Relaxed structures: P4/nmm WO3(001) on Fm-3m NdN(100)

1 cell of WO3(001) on 2 of NdN(100), with [010] along [001]; the film is strained by −3.0% and −3.0% in the plane and +2.6% along its normal. The learned potential PET-MAD placed the film on the substrate, for up to three pairs of terminations. DFT then relaxed up to 6 Å on each side of the interface, with the rest of the substrate held and the rest of the film rigid, and the same atoms of each slab alone.

The interface (18 N, 18 Nd, 36 O and 12 W atoms), relaxed in r2SCAN+rVV10:
84
Lattice="3.6376 3.6376 0 -3.6376 3.6376 0 0 0 60.48" pbc="T T F"
Nd 0.001 0.001 6.763
Nd 0.001 3.639 6.763
N -1.821 5.45 6.881
N 1.816 5.45 6.881
N -0.002 0.002 9.257
N -0.002 3.64 9.257
Nd -1.817 1.819 9.359
Nd -1.817 5.456 9.359
Nd 0 0 12.019
N -1.819 1.819 12.019
N 1.819 1.819 12.019
Nd 0 3.638 12.019
N 0 0 14.592
Nd -1.819 1.819 14.592
Nd 1.819 1.819 14.592
N 0 3.638 14.592
Nd 0 0 17.164
N -1.819 1.819 17.164
N 1.819 1.819 17.164
Nd 0 3.638 17.164
N 0 0 19.736
Nd -1.819 1.819 19.736
Nd 1.819 1.819 19.736
N 0 3.638 19.736
Nd 0 0 22.308
N -1.819 1.819 22.308
N 1.819 1.819 22.308
Nd 0 3.638 22.308
Nd -1.817 1.819 24.884
Nd 1.818 1.818 24.88
N -0.004 3.67 24.888
N -0.004 7.242 24.891
N -1.696 1.823 27.236
N 1.661 1.82 27.226
Nd 0 3.639 27.447
Nd -0.001 7.271 27.445
O -0.055 5.443 29.295
W -0.114 5.439 31.038
O 0.219 3.579 31.241
O 3.187 3.664 31.227
O -1.905 2.137 31.346
O -1.968 5.108 31.251
W -0.114 1.8 31.768
O -0.138 5.435 33.298
O -0.087 1.789 33.484
W -0.127 5.432 35.052
O -1.939 2.114 35.394
O 0.204 3.613 35.391
O 3.197 3.614 35.392
O -1.94 5.104 35.39
W -0.124 1.796 35.72
O -0.123 5.431 37.351
O -0.123 1.795 37.46
W -0.124 5.432 39.089
O -1.939 2.114 39.418
O 0.204 3.613 39.416
O 3.197 3.614 39.417
O -1.94 5.104 39.414
W -0.124 1.796 39.745
O -0.123 5.431 41.375
O -0.123 1.795 41.484
W -0.124 5.432 43.113
O -1.939 2.114 43.442
O 0.204 3.613 43.44
O 3.197 3.614 43.441
O -1.94 5.104 43.439
W -0.124 1.796 43.769
O -0.123 5.431 45.399
O -0.123 1.795 45.508
W -0.124 5.432 47.137
O -1.939 2.114 47.466
O 0.204 3.613 47.464
O 3.197 3.614 47.465
O -1.94 5.104 47.463
W -0.124 1.796 47.793
O -0.121 5.433 49.409
O -0.122 1.797 49.531
W -0.119 5.432 51.125
O -1.974 2.112 51.603
O 0.201 3.646 51.599
O 3.197 3.578 51.599
O -1.904 5.109 51.6
W -0.118 1.794 51.929
O -0.119 1.801 53.613

The strained slab of P4/nmm WO3(001) alone (36 O and 12 W atoms), relaxed in r2SCAN+rVV10:
48
Lattice="3.6376 3.6376 0 -3.6376 3.6376 0 0 0 38.4" pbc="T T F"
O -0.316 5.35 7.061
W -0.315 5.351 8.745
O 0.025 3.497 9.082
O 2.983 3.566 9.08
O -2.168 5.01 9.081
O 1.538 5.69 9.08
W -0.315 1.713 9.552
O -0.313 5.35 11.137
O -0.316 1.713 11.273
W -0.317 5.348 12.87
O 0.012 3.53 13.215
O 3.004 3.53 13.216
O -2.133 5.021 13.214
O 1.506 5.668 13.217
W -0.316 1.712 13.544
O -0.316 5.347 15.174
O -0.315 1.711 15.283
W -0.316 5.348 16.912
O 0.012 3.53 17.239
O 3.004 3.53 17.24
O -2.133 5.021 17.238
O 1.506 5.668 17.241
W -0.316 1.712 17.568
O -0.316 5.347 19.198
O -0.315 1.711 19.307
W -0.316 5.348 20.936
O 0.012 3.53 21.263
O 3.004 3.53 21.264
O -2.133 5.021 21.262
O 1.506 5.668 21.265
W -0.316 1.712 21.592
O -0.316 5.347 23.222
O -0.315 1.711 23.331
W -0.316 5.348 24.96
O 0.012 3.53 25.287
O 3.004 3.53 25.288
O -2.133 5.021 25.286
O 1.506 5.668 25.289
W -0.316 1.712 25.616
O -0.313 5.349 27.232
O -0.314 1.714 27.354
W -0.311 5.348 28.948
O 3.004 3.494 29.422
O 0.009 3.562 29.422
O -2.096 5.026 29.423
O 1.472 5.666 29.426
W -0.31 1.711 29.752
O -0.312 1.717 31.436
